Relaxed structures: P4/nmm PrSF(001) on Fd-3m Ge(100)

1 cell of PrSF(001) on 1 of Ge(100), with [010] along [011]; the film is strained by +0.7% and +0.7% in the plane and −0.7% along its normal. The learned potential PET-MAD placed the film on the substrate, for up to three pairs of terminations. DFT then relaxed up to 6 Å on each side of the interface, with the rest of the substrate held and the rest of the film rigid, and the same atoms of each slab alone.

The interface (6 F, 16 Ge, 2 H, 6 Pr and 6 S atoms), relaxed in r2SCAN+rVV10:
36
Lattice="4.0008 0 0 0 4.0008 0 0 0 57.6" pbc="T T F"
H 1.194 2.016 7.299
H 2.812 2.007 7.305
Ge 0.005 2.009 8.244
Ge 0.003 0.008 9.621
Ge 2.004 0.005 11.03
Ge 2.001 2.005 12.451
Ge 0 2 13.868
Ge 0 0 15.283
Ge 2 0 16.697
Ge 2 2 18.111
Ge 0 2 19.526
Ge 0 0 20.941
Ge 2 0 22.355
Ge 2 2 23.77
Ge 0.002 1.968 25.194
Ge 3.96 3.963 26.621
Ge 1.954 3.95 28.075
Ge 2.655 1.945 29.399
S 1.407 2.723 31.413
Pr 3.414 0.781 32.268
F 1.431 0.707 33.833
F 3.44 2.717 33.852
Pr 1.434 2.712 35.421
S 3.433 0.709 36.254
S 1.433 2.709 38.328
Pr 3.433 0.709 39.161
F 1.433 0.709 40.73
F 3.433 2.71 40.733
Pr 1.433 2.71 42.302
S 3.433 0.709 43.134
S 1.433 2.709 45.209
Pr 3.432 0.707 46.061
F 1.435 0.705 47.676
F 3.437 2.708 47.677
Pr 1.433 2.708 49.31
S 3.433 0.713 50.223

The strained slab of P4/nmm PrSF(001) alone (6 F, 6 Pr and 6 S atoms), relaxed in r2SCAN+rVV10:
18
Lattice="4.0008 0 0 0 4.0008 0 0 0 32" pbc="T T F"
S 1.437 2.637 6.624
Pr 3.437 0.637 7.541
F 1.437 0.638 9.119
F 3.438 2.637 9.119
Pr 1.437 2.639 10.685
S 3.438 0.639 11.522
S 1.437 2.639 13.597
Pr 3.438 0.639 14.429
F 1.437 0.639 15.998
F 3.438 2.64 16.001
Pr 1.437 2.64 17.57
S 3.438 0.639 18.402
S 1.437 2.639 20.477
Pr 3.436 0.637 21.329
F 1.44 0.635 22.944
F 3.442 2.639 22.945
Pr 1.437 2.638 24.578
S 3.437 0.643 25.491
